Relaxed surfaces of Co5Si2B (I4/mcm)

Miller indices refer to the conventional cell with roughly a = 8.6 Å, c = 4.4 Å. A slab's termination, or an adsorbate's site, needn't be the most stable one. Unless it was free, the lattice is the bulk crystal's, which may come from another functional.

A (001) slab (8 B, 40 Co and 16 Si atoms, net moment 32.1 μB), relaxed in RPBE:
64
Lattice="8.6517 0 0 0 8.6517 0 0 0 22.8502" pbc="T T F"
Co 0 4.326 6.947
B 0 0 7.545
Si 7.15 2.848 8.003
Si 1.502 5.804 8.003
Si 2.845 1.509 8.085
Si 5.807 7.143 8.085
Co 6.888 0.579 8.189
Co 0.578 1.791 8.16
Co 8.073 6.861 8.16
Co 1.764 8.073 8.189
Co 4.921 2.549 8.295
Co 2.477 3.729 8.316
Co 6.175 4.923 8.316
Co 3.731 6.103 8.295
Co 4.326 0 8.824
Co 0 4.326 9.145
B 4.326 4.326 9.131
B 0 0 9.37
Si 5.705 1.386 10.173
Si 2.946 7.266 10.173
Co 1.776 0.669 10.347
Co 7.973 1.788 10.344
Si 1.405 2.931 10.338
Si 7.247 5.721 10.338
Co 0.679 6.864 10.344
Co 6.875 7.983 10.347
Co 3.661 2.593 10.404
Co 6.079 3.638 10.409
Co 2.572 5.014 10.409
Co 4.991 6.058 10.404
Co 4.326 0 11.308
B 0 0 11.36
Co 0 4.326 11.542
B 4.326 4.326 11.49
Co 6.898 0.688 12.441
Co 0.665 1.732 12.446
Co 7.987 6.919 12.446
Co 1.753 7.964 12.441
Si 2.921 1.395 12.512
Co 5.005 2.538 12.506
Co 2.55 3.657 12.503
Co 6.102 4.994 12.503
Co 3.647 6.114 12.506
Si 5.73 7.256 12.512
Si 7.272 2.94 12.677
Si 1.379 5.711 12.677
B 4.326 4.326 13.48
B 0 0 13.719
Co 4.326 0 13.705
Co 0 4.326 14.026
Co 1.849 0.597 14.534
Co 6.803 8.055 14.534
Co 8.057 1.777 14.555
Co 0.595 6.875 14.555
Co 3.747 2.535 14.69
Co 6.089 3.747 14.661
Co 2.562 4.905 14.661
Co 4.904 6.117 14.69
Si 5.828 1.478 14.847
Si 1.481 2.817 14.765
Si 7.17 5.835 14.765
Si 2.824 7.174 14.847
B 4.326 4.326 15.305
Co 4.326 0 15.903

A (001) slab with O added as an adsorbate (8 B, 40 Co, 1 O and 16 Si atoms, net moment 33.3 μB), relaxed in RPBE with the first 34 atoms held:
65
Lattice="8.6517 0 0 0 8.6517 0 0 0 22.8502" pbc="T T F"
Co 0 4.326 5.697
B 0 0 6.295
Si 2.845 1.509 6.835
Si 7.15 2.848 6.753
Si 1.502 5.804 6.753
Si 5.807 7.143 6.835
Co 6.888 0.579 6.939
Co 0.578 1.791 6.91
Co 8.073 6.861 6.91
Co 1.764 8.073 6.939
Co 4.921 2.549 7.045
Co 3.731 6.103 7.045
Co 2.477 3.729 7.066
Co 6.175 4.923 7.066
Co 4.326 0 7.574
Co 0 4.326 7.895
B 4.326 4.326 7.881
B 0 0 8.12
Si 5.705 1.386 8.923
Si 2.946 7.266 8.923
Co 1.776 0.669 9.097
Co 7.973 1.788 9.094
Si 1.405 2.931 9.088
Si 7.247 5.721 9.088
Co 0.679 6.864 9.094
Co 6.875 7.983 9.097
Co 3.661 2.593 9.154
Co 6.079 3.638 9.159
Co 2.572 5.014 9.159
Co 4.991 6.058 9.154
B 0 0 10.11
Co 4.326 0 10.058
B 4.326 4.326 10.24
Co 0 4.326 10.292
Co 6.877 0.693 11.178
Co 0.664 1.742 11.196
Co 7.99 6.911 11.181
Co 1.756 7.968 11.178
Si 2.938 1.383 11.262
Co 5 2.55 11.254
Co 2.554 3.655 11.253
Co 6.094 4.993 11.264
Co 3.66 6.108 11.273
Si 5.724 7.261 11.283
Si 7.263 2.939 11.429
Si 1.397 5.717 11.388
B 4.316 4.328 12.339
B 0.024 0 12.435
Co 4.346 8.639 12.522
Co 0.021 4.321 12.75
Co 1.834 0.618 13.268
Co 8.038 1.767 13.305
Co 0.649 6.868 13.278
Co 6.869 8.078 13.252
Co 3.706 2.555 13.394
Co 6.107 3.716 13.377
Co 2.54 4.931 13.387
Si 7.21 5.862 13.385
Co 4.92 6.122 13.436
Si 1.458 2.826 13.527
Si 5.783 1.444 13.631
Si 2.86 7.217 13.633
B 4.234 4.252 14.379
Co 3.849 0.472 14.745
O 5.114 4.787 15.196

A (001) slab (8 B, 40 Co and 16 Si atoms, net moment 32.3 μB), relaxed in RPBE with the first 34 atoms held:
64
Lattice="8.6517 0 0 0 8.6517 0 0 0 22.8502" pbc="T T F"
Co 0 4.326 5.697
B 0 0 6.295
Si 2.845 1.509 6.835
Si 7.15 2.848 6.753
Si 1.502 5.804 6.753
Si 5.807 7.143 6.835
Co 6.888 0.579 6.939
Co 0.578 1.791 6.91
Co 8.073 6.861 6.91
Co 1.764 8.073 6.939
Co 4.921 2.549 7.045
Co 3.731 6.103 7.045
Co 2.477 3.729 7.066
Co 6.175 4.923 7.066
Co 4.326 0 7.574
Co 0 4.326 7.895
B 4.326 4.326 7.881
B 0 0 8.12
Si 5.705 1.386 8.923
Si 2.946 7.266 8.923
Co 1.776 0.669 9.097
Co 7.973 1.788 9.094
Si 1.405 2.931 9.088
Si 7.247 5.721 9.088
Co 0.679 6.864 9.094
Co 6.875 7.983 9.097
Co 3.661 2.593 9.154
Co 6.079 3.638 9.159
Co 2.572 5.014 9.159
Co 4.991 6.058 9.154
B 0 0 10.11
Co 4.326 0 10.058
B 4.326 4.326 10.24
Co 0 4.326 10.292
Co 6.88 0.692 11.178
Co 0.662 1.734 11.194
Co 3.643 6.123 11.245
Co 7.988 6.91 11.191
Co 1.754 7.967 11.188
Si 2.93 1.384 11.266
Co 4.998 2.538 11.255
Co 2.546 3.657 11.253
Co 6.11 4.994 11.253
Si 5.725 7.262 11.269
Si 7.266 2.939 11.419
Si 1.38 5.716 11.418
B 4.324 4.336 12.219
B 0.006 0.001 12.445
Co 4.345 8.636 12.508
Co 8.636 4.342 12.768
Co 1.822 0.626 13.277
Co 8.03 1.78 13.297
Co 0.615 6.878 13.302
Co 6.847 8.055 13.251
Co 3.716 2.564 13.434
Co 6.087 3.73 13.416
Co 2.552 4.935 13.41
Co 4.909 6.093 13.394
Si 1.455 2.841 13.501
Si 7.171 5.838 13.527
Si 5.792 1.445 13.599
Si 2.854 7.212 13.6
B 4.318 4.333 14.045
Co 3.851 0.456 14.722
